Relaxed structures from a DFT study of the ligand transfer F* + HCl → Cl* + HF, which hands Cl to a top Li atom (originally bonded to 5 F) on LiF(100)

They can include metastable forms and reference structures, such as a clean host or a free molecule. Learned potentials proposed many of the starting structures, and made any amorphous part.

A slab (75 F and 75 Li atoms), relaxed in r2SCAN+rVV10 with the first 60 atoms held:
150
Lattice="11.5842 0 0 -5.4514 10.2214 0 0 0 22.5" pbc="T T F"
F 0 0 6
F 2.726 0.682 6
F 5.452 1.363 6
F 8.177 2.044 6
F -0.681 2.726 6
F 2.045 3.407 6
F 4.77 4.088 6
F 7.496 4.77 6
F -1.363 5.451 6
F 1.363 6.133 6
F 4.089 6.814 6
F 6.814 7.496 6
F -2.044 8.177 6
F 0.682 8.859 6
F 3.407 9.54 6
Li 7.155 0.34 6.057
Li 9.881 1.022 6.057
Li 1.022 1.703 6.057
Li 3.748 2.385 6.057
Li 6.473 3.066 6.057
Li 9.199 3.748 6.058
Li 0.341 4.429 6.057
Li 3.066 5.111 6.057
Li 5.792 5.792 6.057
Li -3.066 6.473 6.057
Li -0.341 7.155 6.058
Li 2.385 7.836 6.057
Li 5.111 8.518 6.057
Li -3.748 9.199 6.057
Li -1.022 9.881 6.058
Li 0 0 7.998
F 7.155 0.341 8.009
Li 2.725 0.681 7.998
F 9.881 1.022 8.008
Li 5.451 1.363 7.999
F 1.023 1.704 8.008
Li 8.177 2.044 7.998
F 3.748 2.385 8.009
Li -0.682 2.725 7.998
F 6.474 3.067 8.008
Li 2.044 3.407 7.998
F 9.2 3.748 8.008
Li 4.77 4.088 7.998
F 0.341 4.429 8.008
Li 7.495 4.77 7.998
F 3.067 5.111 8.009
Li -1.363 5.451 7.999
F 5.793 5.792 8.008
Li 1.363 6.133 7.998
F -3.066 6.474 8.008
Li 4.088 6.814 7.998
F -0.34 7.155 8.008
Li 6.814 7.495 7.998
F 2.385 7.837 8.009
Li -2.045 8.177 7.998
F 5.111 8.518 8.008
Li 0.681 8.858 7.998
F -3.747 9.199 8.008
Li 3.407 9.54 7.998
F -1.022 9.881 8.008
F 0 0.002 9.992
Li 7.154 0.342 9.994
F 2.723 0.682 9.991
Li 9.881 1.024 9.994
F 5.449 1.359 9.995
Li 1.021 1.704 9.995
F 8.174 2.044 9.993
Li 3.748 2.383 9.992
F -0.684 2.724 9.993
Li 6.472 3.066 9.994
F 2.041 3.408 9.994
Li 9.197 3.749 9.994
F 4.771 4.085 9.992
Li 0.34 4.43 9.993
F 7.496 4.772 9.994
Li 3.066 5.111 9.993
F -1.363 5.452 9.994
Li 5.791 5.794 9.992
F 1.362 6.134 9.994
Li -3.066 6.476 9.994
F 4.089 6.817 9.993
Li -0.34 7.156 9.993
F 6.816 7.496 9.993
Li 2.388 7.837 9.995
F -2.039 8.179 9.994
Li 5.113 8.517 9.994
F 0.687 8.857 9.995
Li -3.744 9.199 9.994
F 3.411 9.542 9.992
Li -1.02 9.88 9.993
F 7.156 0.34 11.98
Li 2.725 0.682 11.988
F 9.882 1.02 11.979
Li 5.452 1.362 11.992
F 1.022 1.703 11.98
Li 8.177 2.044 11.989
F 3.747 2.386 11.98
Li -0.681 2.727 11.991
F 6.475 3.068 11.978
Li 2.043 3.407 11.988
F 9.2 3.748 11.979
Li 4.769 4.09 11.988
F 0.342 4.43 11.977
Li 7.495 4.769 11.991
F 3.07 5.113 11.978
Li -1.363 5.45 11.988
F 5.792 5.793 11.978
Li 1.363 6.137 11.989
F -3.068 6.473 11.982
Li 4.091 6.814 11.991
F -0.343 7.155 11.98
Li 6.814 7.496 11.993
F 2.386 7.837 11.981
Li -2.046 8.177 11.988
F 5.112 8.52 11.98
Li 0.683 8.858 11.989
F -3.747 9.199 11.977
Li 3.408 9.539 11.989
F -1.023 9.882 11.976
Li -5.451 10.219 11.989
Li 7.158 0.338 13.931
Li 9.88 1.024 13.93
Li 1.023 1.704 13.932
Li 3.748 2.386 13.932
Li 6.475 3.065 13.929
Li 9.199 3.747 13.932
Li 0.343 4.432 13.93
Li 3.069 5.11 13.93
Li 5.795 5.793 13.932
Li -3.063 6.47 13.932
Li -0.34 7.158 13.932
Li 2.386 7.834 13.932
Li 5.111 8.521 13.932
Li -3.752 9.2 13.927
Li -1.023 9.881 13.927
F 0.001 0.001 13.99
F 2.725 0.681 13.99
F 5.453 1.362 13.989
F 8.179 2.042 13.99
F -0.682 2.728 13.99
F 2.043 3.408 13.989
F 4.769 4.088 13.992
F 7.497 4.766 13.991
F -1.363 5.452 13.992
F 1.369 6.134 13.988
F 4.092 6.814 13.99
F 6.814 7.499 13.991
F -2.045 8.178 13.991
F 0.681 8.858 13.989
F 3.408 9.537 13.993

A slab (1 Cl, 75 F, 1 H and 75 Li atoms), relaxed in r2SCAN+rVV10 with the first 60 atoms held:
152
Lattice="11.5842 0 0 -5.4514 10.2214 0 0 0 22.5" pbc="T T F"
F 0 0 6
F 2.726 0.682 6
F 5.452 1.363 6
F 8.177 2.044 6
F -0.681 2.726 6
F 2.045 3.407 6
F 4.77 4.088 6
F 7.496 4.77 6
F -1.363 5.451 6
F 1.363 6.133 6
F 4.089 6.814 6
F 6.814 7.496 6
F -2.044 8.177 6
F 0.682 8.859 6
F 3.407 9.54 6
Li 7.155 0.34 6.057
Li 9.881 1.022 6.057
Li 1.022 1.703 6.057
Li 3.748 2.385 6.057
Li 6.473 3.066 6.057
Li 9.199 3.748 6.058
Li 0.341 4.429 6.057
Li 3.066 5.111 6.057
Li 5.792 5.792 6.057
Li -3.066 6.473 6.057
Li -0.341 7.155 6.058
Li 2.385 7.836 6.057
Li 5.111 8.518 6.057
Li -3.748 9.199 6.057
Li -1.022 9.881 6.058
Li 0 0 7.998
F 7.155 0.341 8.009
Li 2.725 0.681 7.998
F 9.881 1.022 8.008
Li 5.451 1.363 7.999
F 1.023 1.704 8.008
Li 8.177 2.044 7.998
F 3.748 2.385 8.009
Li -0.682 2.725 7.998
F 6.474 3.067 8.008
Li 2.044 3.407 7.998
F 9.2 3.748 8.008
Li 4.77 4.088 7.998
F 0.341 4.429 8.008
Li 7.495 4.77 7.998
F 3.067 5.111 8.009
Li -1.363 5.451 7.999
F 5.793 5.792 8.008
Li 1.363 6.133 7.998
F -3.066 6.474 8.008
Li 4.088 6.814 7.998
F -0.34 7.155 8.008
Li 6.814 7.495 7.998
F 2.385 7.837 8.009
Li -2.045 8.177 7.998
F 5.111 8.518 8.008
Li 0.681 8.858 7.998
F -3.747 9.199 8.008
Li 3.407 9.54 7.998
F -1.022 9.881 8.008
F 0.001 0 9.992
Li 7.157 0.34 9.993
F 2.726 0.681 9.991
Li 9.88 1.021 9.993
F 5.453 1.364 9.994
Li 1.024 1.703 9.993
F 8.177 2.046 9.993
Li 3.748 2.386 9.995
F -0.682 2.726 9.993
Li 6.473 3.065 9.992
F 2.045 3.407 9.993
Li 9.202 3.746 9.992
F 4.772 4.089 9.995
Li 0.342 4.43 9.994
F 7.496 4.77 9.994
Li 3.066 5.11 9.994
F -1.364 5.451 9.994
Li 5.79 5.793 9.994
F 1.362 6.133 9.993
Li -3.065 6.475 9.993
F 4.09 6.814 9.994
Li -0.34 7.154 9.993
F 6.815 7.494 9.995
Li 2.384 7.837 9.993
F -2.045 8.175 9.993
Li 5.111 8.519 9.994
F 0.681 8.859 9.991
Li -3.749 9.199 9.994
F 3.408 9.541 9.992
Li -1.022 9.88 9.992
Li 0.001 0 11.99
F 7.155 0.342 11.977
Li 2.725 0.681 11.989
F 9.881 1.024 11.977
Li 5.449 1.358 11.981
F 1.023 1.703 11.976
Li 8.179 2.042 11.991
F 3.75 2.385 11.977
Li -0.675 2.722 11.986
F 6.479 3.071 11.985
Li 2.046 3.408 11.99
F 9.196 3.75 11.984
Li 4.77 4.09 11.993
F 0.34 4.428 11.978
Li 7.494 4.772 11.972
F 3.066 5.112 11.977
Li -1.36 5.452 11.991
F 5.798 5.789 11.989
Li 1.364 6.132 11.99
F -3.068 6.467 11.985
Li 4.082 6.82 11.985
F -0.342 7.155 11.977
Li 6.813 7.498 11.988
F 2.383 7.839 11.974
Li -2.041 8.183 11.985
F 5.11 8.518 11.977
Li 0.682 8.859 11.989
F -3.747 9.198 11.977
Li 3.407 9.54 11.99
F -1.022 9.881 11.974
Li 7.158 0.332 13.936
Li 9.882 1.015 13.936
Li 1.024 1.703 13.934
Li 3.743 2.387 13.941
Li 6.445 3.018 13.93
Li 9.242 3.723 13.931
Li 0.348 4.432 13.936
Li 3.061 5.108 13.941
Li -3.038 6.522 13.931
Li -0.332 7.156 13.936
Li 2.383 7.838 13.934
Li 5.111 8.524 13.941
Li -3.751 9.204 13.937
Li -1.022 9.882 13.933
F 0 -0.001 13.985
F 2.724 0.683 13.985
F 5.449 1.355 13.982
F 8.177 2.046 13.986
F -0.676 2.722 13.985
F 2.045 3.408 13.986
F 4.776 4.09 13.975
F 7.517 4.757 14.047
F -1.364 5.451 13.988
Li 5.726 5.834 13.955
F 1.361 6.132 13.984
F 4.075 6.823 13.978
F 6.818 7.491 13.977
F -2.039 8.184 13.981
F 0.684 8.858 13.984
F 3.407 9.543 13.985
H 7.204 4.948 15.589
Cl 6.755 5.222 16.803

A slab (1 Cl, 74 F and 75 Li atoms), relaxed in r2SCAN+rVV10 with the first 60 atoms held:
150
Lattice="11.5842 0 0 -5.4514 10.2214 0 0 0 22.5" pbc="T T F"
F 0 0 6
F 2.726 0.682 6
F 5.452 1.363 6
F 8.177 2.044 6
F -0.681 2.726 6
F 2.045 3.407 6
F 4.77 4.088 6
F 7.496 4.77 6
F -1.363 5.451 6
F 1.363 6.133 6
F 4.089 6.814 6
F 6.814 7.496 6
F -2.044 8.177 6
F 0.682 8.859 6
F 3.407 9.54 6
Li 7.155 0.34 6.057
Li 9.881 1.022 6.057
Li 1.022 1.703 6.057
Li 3.748 2.385 6.057
Li 6.473 3.066 6.057
Li 9.199 3.748 6.058
Li 0.341 4.429 6.057
Li 3.066 5.111 6.057
Li 5.792 5.792 6.057
Li -3.066 6.473 6.057
Li -0.341 7.155 6.058
Li 2.385 7.836 6.057
Li 5.111 8.518 6.057
Li -3.748 9.199 6.057
Li -1.022 9.881 6.058
Li 0 0 7.998
F 7.155 0.341 8.009
Li 2.725 0.681 7.998
F 9.881 1.022 8.008
Li 5.451 1.363 7.999
F 1.023 1.704 8.008
Li 8.177 2.044 7.998
F 3.748 2.385 8.009
Li -0.682 2.725 7.998
F 6.474 3.067 8.008
Li 2.044 3.407 7.998
F 9.2 3.748 8.008
Li 4.77 4.088 7.998
F 0.341 4.429 8.008
Li 7.495 4.77 7.998
F 3.067 5.111 8.009
Li -1.363 5.451 7.999
F 5.793 5.792 8.008
Li 1.363 6.133 7.998
F -3.066 6.474 8.008
Li 4.088 6.814 7.998
F -0.34 7.155 8.008
Li 6.814 7.495 7.998
F 2.385 7.837 8.009
Li -2.045 8.177 7.998
F 5.111 8.518 8.008
Li 0.681 8.858 7.998
F -3.747 9.199 8.008
Li 3.407 9.54 7.998
F -1.022 9.881 8.008
Li 7.153 0.341 9.994
F 2.73 0.688 9.997
Li 9.882 1.021 9.991
F 5.449 1.373 10.001
Li 1.022 1.704 9.995
F 8.169 2.048 9.995
Li 3.744 2.377 9.994
F -0.681 2.726 9.986
Li 6.48 3.061 9.996
F 2.055 3.409 10.002
Li 9.198 3.75 9.993
F 4.77 4.089 9.992
Li 0.342 4.427 9.994
F 7.486 4.768 10.001
Li 3.06 5.115 9.999
F -1.364 5.452 9.986
Li 5.798 5.8 9.994
F 1.371 6.128 9.995
Li -3.066 6.474 9.995
F 4.093 6.804 10.002
Li -0.342 7.155 9.99
F 6.811 7.489 9.996
Li 2.388 7.837 9.994
F -2.047 8.179 9.986
Li 5.111 8.518 9.995
F 0.681 8.859 9.987
Li -3.748 9.199 9.994
F 3.408 9.539 9.987
Li -1.021 9.881 9.995
F -5.449 10.22 9.986
Li 4.772 4.088 11.899
Li 0 0 11.982
F 7.159 0.342 11.964
Li 2.721 0.675 11.991
F 9.88 1.022 11.964
Li 5.451 1.362 12.015
F 1.02 1.695 11.967
Li 8.182 2.041 11.987
F 3.762 2.407 12.03
Li -0.683 2.723 11.98
F 6.448 3.082 12.03
Li 2.043 3.404 12.015
F 9.2 3.744 11.963
F 0.34 4.432 11.964
Li 7.496 4.771 12.016
F 3.094 5.095 12.03
Li -1.361 5.453 11.978
F 5.78 5.769 12.03
Li 1.36 6.134 11.984
F -3.065 6.481 11.967
Li 4.091 6.816 12.015
F -0.341 7.155 11.963
Li 6.818 7.503 11.991
F 2.383 7.836 11.963
Li -2.044 8.178 11.982
F 5.118 8.523 11.967
Li 0.681 8.857 11.98
F -3.748 9.199 11.97
Li 3.408 9.542 11.978
F -1.029 9.876 11.968
Li 7.154 0.316 13.924
Li 9.877 1.025 13.925
Li 0.985 1.702 13.926
Li 9.218 3.761 13.923
Li 0.32 4.415 13.923
Li -3.032 6.474 13.926
Li -0.336 7.151 13.926
Li 2.39 7.862 13.921
Li 5.095 8.551 13.926
Li -3.749 9.199 13.935
Li -1.006 9.85 13.927
F 11.572 0.007 13.978
F 2.705 0.648 13.991
F 5.465 1.295 13.96
F 8.201 2.031 13.987
Li 3.672 2.26 14.024
F -0.7 2.724 13.969
Li 6.593 2.994 14.02
F 1.978 3.385 13.956
F 7.563 4.792 13.959
Li 2.953 5.181 14.011
F -1.344 5.452 13.973
Li 5.87 5.917 14.023
F 1.343 6.146 13.98
F 4.077 6.884 13.955
F 6.834 7.53 13.991
F -2.031 8.17 13.978
F 0.69 8.842 13.971
F 3.4 9.557 13.97
Cl 4.768 4.091 15.061
